Relaxed crystal structures

U2OsC2 (I4/mmm), relaxed in r2SCAN:
{"group": "I4/mmm", "cell": {"a": 3.444, "c": 12.67}, "sites": [["U", "4e", 0, 0, 0.3544], ["Os", "2a", 0, 0, 0], ["C", "4e", 0, 0, 0.1701]]}

UB2C (Pmma), relaxed in r2SCAN:
{"group": "Pmma", "cell": {"a": 6.069, "b": 3.527, "c": 4.13}, "sites": [["U", "2e", 0.25, 0, 0.7924], ["B", "4j", 0.0968, 0.5, 0.337], ["C", "2b", 0, 0.5, 0]]}

UCN (C2/m), relaxed in r2SCAN:
{"group": "C2/m", "cell": {"a": 6.603, "b": 3.745, "c": 6.533, "beta": 97.23}, "sites": [["U", "4i", 0.3025, 0, 0.2753], ["N", "4i", 0.3488, 0, 0.6245], ["C", "4i", 0.9385, 0, 0.0729]]}

UMoC2 (Pnma), relaxed in PBE:
{"group": "Pnma", "cell": {"a": 5.629, "b": 3.219, "c": 11.066}, "sites": [["U", "4c", 0.0796, 0.25, 0.142], ["Mo", "4c", 0.4213, 0.25, 0.8987], ["C", "4c", 0.1626, 0.25, 0.7556], ["C", "4c", 0.7494, 0.25, 0.0073]]}

UVC2 (Pnma), relaxed in r2SCAN:
{"group": "Pnma", "cell": {"a": 5.549, "b": 3.193, "c": 10.739}, "sites": [["U", "4c", 0.0788, 0.25, 0.1417], ["V", "4c", 0.4205, 0.25, 0.8999], ["C", "4c", 0.1665, 0.25, 0.7544], ["C", "4c", 0.7337, 0.25, 0.0094]]}

U2MoOsC4 (Pmn21), relaxed in r2SCAN:
{"group": "Pmn2_1", "cell": {"a": 3.245, "b": 5.631, "c": 10.944}, "sites": [["U", "2a", 0, 0.8271, 0.142], ["U", "2a", 0, 0.3359, 0.3592], ["Mo", "2a", 0, 0.1674, 0.8979], ["Os", "2a", 0, 0.676, 0.6021], ["C", "2a", 0, 0.907, 0.7555], ["C", "2a", 0, 0.4159, 0.7425], ["C", "2a", 0, 0.4834, 0.0096], ["C", "2a", 0, 0.9987, 0.4935]]}
